Relaxed structures: Cmcm Pd3Te2(010) on Im-3m W(110)

2 cells of Pd3Te2(010) on 9 of W(110), with [100] along [1-12]; the film is strained by +3.0% and −0.2% in the plane and −1.6% along its normal. The learned potential PET-MAD placed the film on the substrate, for up to three pairs of terminations. DFT then relaxed up to 6 Å on each side of the interface, with the rest of the substrate held and the rest of the film rigid, and the same atoms of each slab alone.

The interface (24 Pd, 16 Te and 54 W atoms), relaxed in r2SCAN+rVV10:
94
Lattice="0 7.7376 0 -8.2069 0 0 0 0 38.4" pbc="T T F"
W -7.294 1.292 7.447
W -4.559 1.292 7.447
W -1.823 1.292 7.447
W -8.206 3.872 7.447
W -5.47 3.872 7.447
W -2.735 3.872 7.447
W -6.382 6.451 7.447
W -3.647 6.451 7.447
W -0.911 6.451 7.447
W -8.206 0.001 9.598
W -5.47 0.001 9.598
W -2.734 0.001 9.598
W -6.382 2.58 9.598
W -3.646 2.58 9.598
W -0.911 2.58 9.598
W -7.294 5.16 9.598
W -4.558 5.16 9.598
W -1.823 5.16 9.598
W -7.295 1.29 11.826
W -4.559 1.29 11.826
W -1.824 1.29 11.826
W -5.471 3.869 11.826
W -2.736 3.869 11.826
W 0 3.869 11.826
W -6.383 6.448 11.826
W -3.647 6.448 11.826
W -0.912 6.448 11.826
W -6.381 2.584 14.06
W -3.652 2.581 14.057
W -0.915 2.582 14.05
W -7.296 5.162 14.057
W -4.559 5.158 14.063
W -1.823 5.155 14.058
W -8.204 7.735 14.05
W -5.466 7.736 14.057
W -2.738 7.733 14.06
W -7.287 1.31 16.263
W -4.559 1.29 16.301
W -1.832 1.27 16.263
W -5.478 3.886 16.318
W -2.755 3.866 16.297
W -0.005 3.873 16.288
W -3.641 6.431 16.319
W -0.907 6.444 16.289
W -6.364 6.451 16.297
W -8.174 0.036 18.41
W -0.945 2.544 18.41
W -6.382 2.621 18.53
W -3.669 2.581 18.457
W -1.812 5.123 18.528
W -7.307 5.194 18.528
W -5.45 7.736 18.457
W -2.737 7.696 18.531
W -4.559 5.159 18.635
Pd -0.284 3.615 20.647
Pd -0.627 6.702 20.648
Te -6.716 1.054 20.773
Te -2.402 1.526 20.773
Pd -4.74 3.126 21.015
Pd -4.379 7.191 21.015
Te -2.734 5.104 21.089
Te -6.385 5.213 21.088
Pd -1.891 3.21 22.997
Pd -7.225 7.107 22.996
Pd -7.113 3.176 23.072
Pd -2.004 7.138 23.074
Te -4.55 3.182 23.854
Te -4.568 7.134 23.854
Te -0.455 1.289 24.148
Te -0.454 5.158 24.122
Pd -6.052 1.291 25.09
Pd -3.065 1.288 25.088
Pd -6.028 5.159 25.108
Pd -3.087 5.156 25.107
Pd -0.453 1.289 26.738
Pd -0.453 5.158 26.738
Te -6.631 3.23 27.171
Te -2.477 3.221 27.166
Te -6.631 7.098 27.171
Te -2.477 7.089 27.166
Pd -4.558 1.295 27.537
Pd -4.558 5.163 27.537
Pd -7.234 1.287 29.174
Pd -1.901 1.287 29.167
Pd -7.234 5.156 29.174
Pd -1.901 5.156 29.167
Te -4.56 1.291 30.18
Te -4.56 5.16 30.18
Te -0.456 3.221 30.565
Te -0.456 7.09 30.565
Pd -6.051 3.225 30.975
Pd -3.067 3.223 30.975
Pd -6.051 7.094 30.975
Pd -3.067 7.092 30.975

The strained slab of Cmcm Pd3Te2(010) alone (24 Pd and 16 Te atoms), relaxed in r2SCAN+rVV10:
40
Lattice="0 7.7376 0 -8.2069 0 0 0 0 24" pbc="T T F"
Pd -0.45 3.224 6.806
Pd -0.45 7.093 6.806
Te -6.642 1.29 7.032
Te -2.467 1.291 7.032
Te -6.642 5.159 7.032
Te -2.467 5.159 7.032
Pd -4.555 3.223 7.508
Pd -4.555 7.092 7.508
Pd -7.122 3.225 9.088
Pd -1.986 3.225 9.087
Pd -7.122 7.093 9.088
Pd -1.986 7.094 9.087
Te -4.555 3.223 10.117
Te -4.555 7.092 10.117
Te -0.451 1.29 10.268
Te -0.451 5.159 10.268
Pd -6.037 1.29 11.272
Pd -3.072 1.287 11.271
Pd -6.037 5.159 11.272
Pd -3.072 5.156 11.271
Pd -0.449 1.29 12.896
Pd -0.449 5.159 12.896
Te -6.628 3.231 13.329
Te -2.474 3.221 13.324
Te -6.628 7.099 13.329
Te -2.474 7.09 13.324
Pd -4.555 1.296 13.694
Pd -4.555 5.164 13.694
Pd -7.231 1.288 15.332
Pd -1.897 1.288 15.325
Pd -7.231 5.157 15.332
Pd -1.897 5.157 15.325
Te -4.557 1.292 16.338
Te -4.557 5.16 16.338
Te -0.453 3.222 16.723
Te -0.453 7.091 16.723
Pd -6.048 3.226 17.133
Pd -3.063 3.224 17.133
Pd -6.048 7.095 17.133
Pd -3.063 7.093 17.133

The interface (24 Pd, 16 Te and 54 W atoms), relaxed in r2SCAN+rVV10:
94
Lattice="0 7.7376 0 -8.2069 0 0 0 0 38.4" pbc="T T F"
W -7.294 1.292 7.397
W -4.559 1.292 7.397
W -1.823 1.292 7.397
W -8.206 3.872 7.397
W -5.47 3.872 7.397
W -2.735 3.872 7.397
W -6.382 6.451 7.397
W -3.647 6.451 7.397
W -0.911 6.451 7.397
W -8.206 0.001 9.548
W -5.47 0.001 9.548
W -2.734 0.001 9.548
W -6.382 2.58 9.548
W -3.646 2.58 9.548
W -0.911 2.58 9.548
W -7.294 5.16 9.548
W -4.558 5.16 9.548
W -1.823 5.16 9.548
W -7.295 1.29 11.776
W -4.559 1.29 11.776
W -1.824 1.29 11.776
W -5.471 3.869 11.776
W -2.736 3.869 11.776
W 0 3.869 11.776
W -6.383 6.448 11.776
W -3.647 6.448 11.776
W -0.912 6.448 11.776
W -5.469 0 14.007
W -6.383 2.583 14.009
W -3.648 2.582 14.006
W -0.917 2.585 14.008
W -7.293 5.159 14.01
W -4.558 5.159 14.009
W -1.823 5.158 14.007
W -8.205 7.737 14.003
W -2.734 7.736 14.008
W -7.297 1.298 16.217
W -4.548 1.29 16.229
W -1.825 1.289 16.238
W -6.372 6.449 16.248
W -3.644 6.44 16.245
W -0.908 6.458 16.241
W -8.2 3.884 16.253
W -5.471 3.866 16.262
W -2.743 3.865 16.263
W -8.168 0.022 18.413
W -5.44 0.005 18.413
W -6.413 2.566 18.425
W -0.937 2.575 18.43
W -7.284 5.188 18.446
W -1.799 5.166 18.411
W -3.679 2.537 18.457
W -4.541 5.164 18.489
W -2.72 7.724 18.46
Pd -8.165 3.797 20.561
Pd -2.776 4.078 20.588
Pd -1.043 6.509 20.588
Pd -3.992 6.807 20.659
Te -1.93 1.399 20.823
Te -5.513 3.638 20.804
Te -6.615 7.597 20.881
Pd -4.028 1.908 22.443
Pd -6.981 1.973 22.504
Pd -7.053 5.456 22.549
Pd -4.267 5.042 22.741
Te -1.53 5.207 22.791
Te -3.985 7.431 23.982
Pd -1.445 1.826 24.118
Te -7.55 7.691 24.284
Te -7.546 3.553 24.613
Te -3.612 3.324 24.79
Pd -5.631 1.612 25.035
Pd -5.707 5.564 25.054
Pd -1.69 6.909 25.075
Pd -0.094 1.347 26.673
Pd -3.118 1.367 26.673
Pd -3.118 5.236 26.673
Pd -0.094 5.215 26.673
Te -5.711 1.359 27.66
Te -5.711 5.228 27.66
Te -1.608 3.291 27.807
Te -1.608 7.159 27.807
Pd -7.29 3.294 28.837
Pd -4.139 3.297 28.832
Pd -7.29 7.162 28.837
Pd -4.139 7.165 28.832
Pd -1.608 3.289 30.406
Pd -1.608 7.157 30.406
Te -7.722 1.36 30.898
Te -3.697 1.361 30.891
Te -7.722 5.229 30.898
Te -3.697 5.23 30.891
Pd -5.711 3.294 31.062
Pd -5.711 7.163 31.062

The strained slab of Cmcm Pd3Te2(010) alone (24 Pd and 16 Te atoms), relaxed in r2SCAN+rVV10:
40
Lattice="0 7.7376 0 -8.2069 0 0 0 0 24" pbc="T T F"
Te -1.416 1.528 6.525
Te -5.823 7.241 7.245
Pd -3.212 3.258 7.348
Te -5.838 3.604 7.29
Pd -3.259 7.618 7.311
Te -1.782 5.475 7.805
Pd -0.604 3.164 8.394
Pd -0.867 0.082 8.702
Pd -7.119 5.457 8.723
Pd -6.596 1.548 8.764
Pd -4.262 5.417 8.881
Pd -3.921 1.554 9.226
Pd -1.646 1.969 10.7
Te -7.343 7.496 10.668
Te -7.687 3.499 10.821
Te -3.689 3.666 10.909
Te -3.972 7.301 10.884
Pd -5.798 5.364 11.38
Pd -5.597 1.825 11.453
Pd -1.517 7.069 11.482
Pd -3.093 1.438 13.041
Pd -0.069 1.418 13.042
Pd -3.093 5.307 13.041
Pd -0.069 5.287 13.042
Te -5.686 1.431 14.029
Te -5.686 5.3 14.029
Te -1.583 3.362 14.176
Te -1.583 7.231 14.176
Pd -7.265 3.365 15.206
Pd -4.114 3.368 15.201
Pd -7.265 7.234 15.206
Pd -4.114 7.237 15.201
Pd -1.583 3.36 16.775
Pd -1.583 7.229 16.775
Te -7.696 1.431 17.267
Te -3.672 1.432 17.26
Te -7.696 5.3 17.267
Te -3.672 5.301 17.26
Pd -5.685 3.365 17.431
Pd -5.685 7.234 17.431

The interface (24 Pd, 16 Te and 54 W atoms), relaxed in r2SCAN+rVV10:
94
Lattice="0 7.7376 0 -8.2069 0 0 0 0 38.4" pbc="T T F"
W -7.294 1.292 6.666
W -4.559 1.292 6.666
W -1.823 1.292 6.666
W -8.206 3.872 6.666
W -5.47 3.872 6.666
W -2.735 3.872 6.666
W -6.382 6.451 6.666
W -3.647 6.451 6.666
W -0.911 6.451 6.666
W -8.206 0.001 8.817
W -5.47 0.001 8.817
W -2.734 0.001 8.817
W -6.382 2.58 8.817
W -3.646 2.58 8.817
W -0.911 2.58 8.817
W -7.294 5.16 8.817
W -4.558 5.16 8.817
W -1.823 5.16 8.817
W -7.295 1.29 11.045
W -4.559 1.29 11.045
W -1.824 1.29 11.045
W -5.471 3.869 11.045
W -2.736 3.869 11.045
W 0 3.869 11.045
W -6.383 6.448 11.045
W -3.647 6.448 11.045
W -0.912 6.448 11.045
W -5.473 0.002 13.272
W -0.004 0.003 13.28
W -6.381 2.577 13.273
W -3.647 2.579 13.285
W -0.914 2.581 13.273
W -7.291 5.155 13.28
W -4.562 5.159 13.28
W -1.822 5.156 13.272
W -2.733 7.736 13.28
W -7.298 1.287 15.5
W -4.548 1.293 15.504
W -8.203 3.871 15.5
W -2.747 3.866 15.504
W -6.396 6.433 15.514
W -3.647 6.448 15.494
W -0.898 6.462 15.514
W -1.82 1.292 15.551
W -5.475 3.866 15.55
W -1.817 5.162 17.621
W -5.477 7.734 17.621
W -6.429 2.554 17.698
W -0.866 2.603 17.698
W -4.585 5.192 17.738
W -2.71 7.704 17.737
W -8.165 0.038 17.765
W -3.647 2.579 17.786
W -7.335 5.119 17.764
Pd -1.513 1.311 19.835
Pd -5.781 3.842 19.835
Pd -0.915 6.291 19.842
Pd -6.369 6.599 19.842
Te -4.309 0.845 19.916
Te -2.985 4.316 19.915
Pd -7.729 0.519 21.688
Pd -7.756 4.645 21.696
Te -1.392 2.463 22.312
Te -5.872 2.708 22.325
Te -5.675 6.403 22.431
Te -1.608 6.502 22.429
Pd -3.641 0.761 22.649
Pd -3.632 4.417 22.648
Pd -6.232 0.655 24.229
Pd -1.053 4.516 24.231
Pd -0.921 0.657 24.271
Pd -6.362 4.515 24.279
Te -3.642 0.656 25.281
Te -3.642 4.525 25.281
Te -7.747 2.586 25.504
Te -7.747 6.455 25.504
Pd -5.152 2.591 26.446
Pd -2.134 2.592 26.449
Pd -5.152 6.46 26.446
Pd -2.134 6.461 26.449
Pd -7.745 2.591 28.046
Pd -7.745 6.46 28.046
Te -5.581 0.653 28.681
Te -1.704 0.653 28.685
Te -5.581 4.522 28.681
Te -1.704 4.522 28.685
Pd -3.646 2.588 28.905
Pd -3.646 6.457 28.905
Pd -6.344 2.587 30.408
Pd -0.925 2.585 30.411
Pd -6.344 6.456 30.408
Pd -0.925 6.454 30.411
Te -7.74 0.653 31.749
Te -7.74 4.522 31.749

The strained slab of Cmcm Pd3Te2(010) alone (24 Pd and 16 Te atoms), relaxed in r2SCAN+rVV10:
40
Lattice="0 7.7376 0 -8.2069 0 0 0 0 25.92" pbc="T T F"
Te -3.639 2.583 6.616
Te -3.639 6.452 6.616
Pd -5.054 0.649 7.887
Pd -2.221 0.649 7.887
Pd -5.054 4.518 7.887
Pd -2.221 4.518 7.887
Pd -7.745 0.649 9.431
Pd -7.745 4.518 9.431
Te -5.81 2.584 9.67
Te -1.47 2.583 9.67
Te -5.81 6.453 9.67
Te -1.47 6.451 9.67
Pd -3.639 0.649 10.275
Pd -3.639 4.517 10.275
Pd -6.275 0.647 11.94
Pd -1.019 0.649 11.939
Pd -6.275 4.516 11.94
Pd -1.019 4.518 11.939
Te -3.645 0.652 12.846
Te -3.645 4.521 12.846
Te -7.75 2.582 13.069
Te -7.75 6.451 13.069
Pd -5.156 2.587 14.011
Pd -2.138 2.588 14.014
Pd -5.156 6.456 14.011
Pd -2.138 6.457 14.014
Pd -7.749 2.587 15.611
Pd -7.749 6.456 15.611
Te -5.584 0.649 16.246
Te -5.584 4.518 16.246
Te -1.707 0.65 16.25
Te -1.707 4.518 16.25
Pd -3.649 2.585 16.47
Pd -3.649 6.454 16.47
Pd -6.348 2.583 17.973
Pd -0.929 2.581 17.976
Pd -0.929 6.45 17.976
Pd -6.348 6.452 17.973
Te -7.743 0.649 19.314
Te -7.743 4.518 19.314
